Relaxed point defects in CdAs2O6 (P321)

Each is one defect in a periodic cell, named by the atoms that it adds and removes. Nearby atoms may have rearranged, and its site needn't be the most stable one. Unless it was free, the lattice is the bulk crystal's, which may come from another functional.

One interstitial H atom (As18Cd9HO54, charge +1), loosely relaxed in r2SCAN+rVV10:
82
Lattice="8.3209 0 -4.7123 -4.1604 7.2061 -4.7123 4.1604 7.2061 4.7123" pbc="T T T"
O 4.045 3.98 -6.05
O 7.012 8.733 -6.086
O 1.398 8.917 -6.084
O 5.468 6.541 -5.864
O 4.077 8.723 -5.861
O 2.927 6.372 -5.757
As 8.31 0.008 -4.701
Cd 5.686 4.559 -4.694
Cd 1.073 7.209 -4.7
As 4.172 7.26 -4.747
Cd 5.727 9.903 -4.706
O 7.066 0.813 -3.565
O -2.838 7.882 -3.591
O 5.522 7.895 -3.623
O 2.937 8.022 -3.572
O 8.251 12.951 -3.544
O 5.585 2.873 -3.359
O -1.302 5.676 -3.361
O 7.104 5.709 -3.43
O 4.123 5.763 -3.409
O -0.325 8.129 -3.363
O 8.062 8.184 -3.399
O 8.211 3.244 -3.348
O 3.01 3.413 -3.344
O 1.401 5.486 -3.331
O 1.453 10.076 -3.334
O 4.067 10.439 -3.329
O 7.212 10.655 -3.345
O 5.571 12.71 -3.334
As 6.826 7.247 -2.458
As 7.033 2.222 -2.366
As 4.151 2.387 -2.369
As 8.326 4.803 -2.358
As -1.62 7.214 -2.373
As -0.003 9.602 -2.361
As 8.346 9.655 -2.361
As -0.025 4.807 -2.343
As 2.836 4.947 -2.332
As 2.885 9.41 -2.342
As 4.171 12.003 -2.337
As 7.053 12.219 -2.349
H 4.834 6.247 -2.172
O 2.842 1.52 -1.376
O 7.153 3.822 -1.389
O -0.34 6.3 -1.381
O 8.011 6.315 -1.396
O 5.466 6.506 -1.382
O 7.035 8.733 -1.412
O 1.403 8.911 -1.359
O 3.84 13.491 -1.357
O -1.131 3.805 -1.33
O 4.027 3.94 -1.345
O 9.749 4.345 -1.347
O 1.419 4.352 -1.33
O 9.716 8.944 -1.341
O 3.053 10.977 -1.343
O -0.121 11.156 -1.34
O 5.619 11.557 -1.35
O 1.308 13.741 -1.16
O -0.076 1.486 -1.131
O 2.934 6.377 -1.076
O 11.232 6.387 -1.103
O 4.056 8.665 -1.077
Cd 1.558 2.672 0.016
Cd 5.68 4.537 0.019
Cd 1.058 7.162 -0.031
Cd 9.385 7.208 0.006
Cd 5.7 9.87 -0.026
Cd 1.538 11.748 -0.015
As 4.051 7.242 0.122
O 5.515 7.818 1.006
O 4.086 5.735 1.183
O 2.861 8.016 1.217
O 3.042 3.431 1.373
O 1.426 5.488 1.376
O 7.026 5.662 1.365
O 7.975 8.114 1.353
O 1.474 10.126 1.396
O 4.068 10.434 1.402
As 2.879 4.991 2.388
As 6.714 7.184 2.369
As 2.88 9.442 2.407

One interstitial H atom (As18Cd9HO54, charge -1), loosely relaxed in r2SCAN+rVV10:
82
Lattice="8.3209 0 -4.7123 -4.1604 7.2061 -4.7123 4.1604 7.2061 4.7123" pbc="T T T"
As 4.174 7.202 -9.337
O 4.029 3.992 -6.07
O 7.069 8.682 -6.078
O 1.46 8.938 -6.065
O 2.898 6.432 -5.929
O 5.492 6.485 -5.928
O 4.14 8.701 -5.921
As 4.189 7.203 -4.81
Cd 5.687 4.543 -4.681
Cd 1.113 7.206 -4.694
Cd 5.746 9.847 -4.706
O 5.543 7.865 -3.762
O 4.039 5.718 -3.743
O 2.93 8.082 -3.74
O 7.071 0.795 -3.538
O 1.338 5.346 -3.503
O 7.206 5.674 -3.51
O -2.828 7.905 -3.532
O 3.987 10.595 -3.534
O 8.283 12.917 -3.538
O 3.045 3.377 -3.367
O -1.307 5.651 -3.365
O -0.313 8.114 -3.376
O 8.094 8.135 -3.393
O 1.389 10.174 -3.442
O 7.206 10.646 -3.363
O 5.638 2.869 -3.349
O 8.261 3.227 -3.345
O 5.576 12.736 -3.347
As 2.859 9.498 -2.568
As 6.798 7.174 -2.489
As 7.075 2.209 -2.356
As 0.005 4.78 -2.399
As 8.354 4.802 -2.39
As 2.847 5.002 -2.44
As -1.597 7.184 -2.37
As 0.01 9.582 -2.375
As 4.171 12.02 -2.396
As 7.053 12.219 -2.361
As 4.21 2.423 -2.33
As 8.314 9.641 -2.35
H 4.41 7.869 -1.766
O 5.533 6.622 -1.501
O 4.11 8.797 -1.524
O 1.458 8.923 -1.469
O 3.023 10.996 -1.458
O 7.181 3.825 -1.416
O 4.065 3.98 -1.394
O 1.42 4.257 -1.443
O -0.266 6.288 -1.428
O 8.07 6.292 -1.427
O 2.854 6.351 -1.418
O 7.046 8.743 -1.426
O 5.6 11.486 -1.422
O -1.116 3.83 -1.319
O 9.736 4.326 -1.301
O 3.881 13.448 -1.304
O 3.003 1.538 -1.228
O 9.669 9.026 -1.239
O -0.137 11.055 -1.247
O -0.101 1.5 -1.014
O 11.245 6.358 -1.005
O 1.372 13.753 -1.007
Cd 5.71 4.769 -0.131
Cd 1.215 7.15 -0.096
Cd 1.585 2.692 -0.004
Cd 9.368 7.233 0.001
Cd 5.663 9.804 -0.03
Cd 1.572 11.693 -0.017
As 4.158 7.199 0.616
O 1.505 5.472 1.411
O 7.017 5.763 1.404
O 1.456 10.107 1.434
O 3.997 10.373 1.385
O 3 3.403 1.451
O 4.152 5.638 1.488
O 2.808 8.003 1.488
O 5.544 7.97 1.491
O 8.046 8.117 1.452
As 2.882 4.93 2.528
As 6.795 7.232 2.526
As 2.845 9.461 2.52
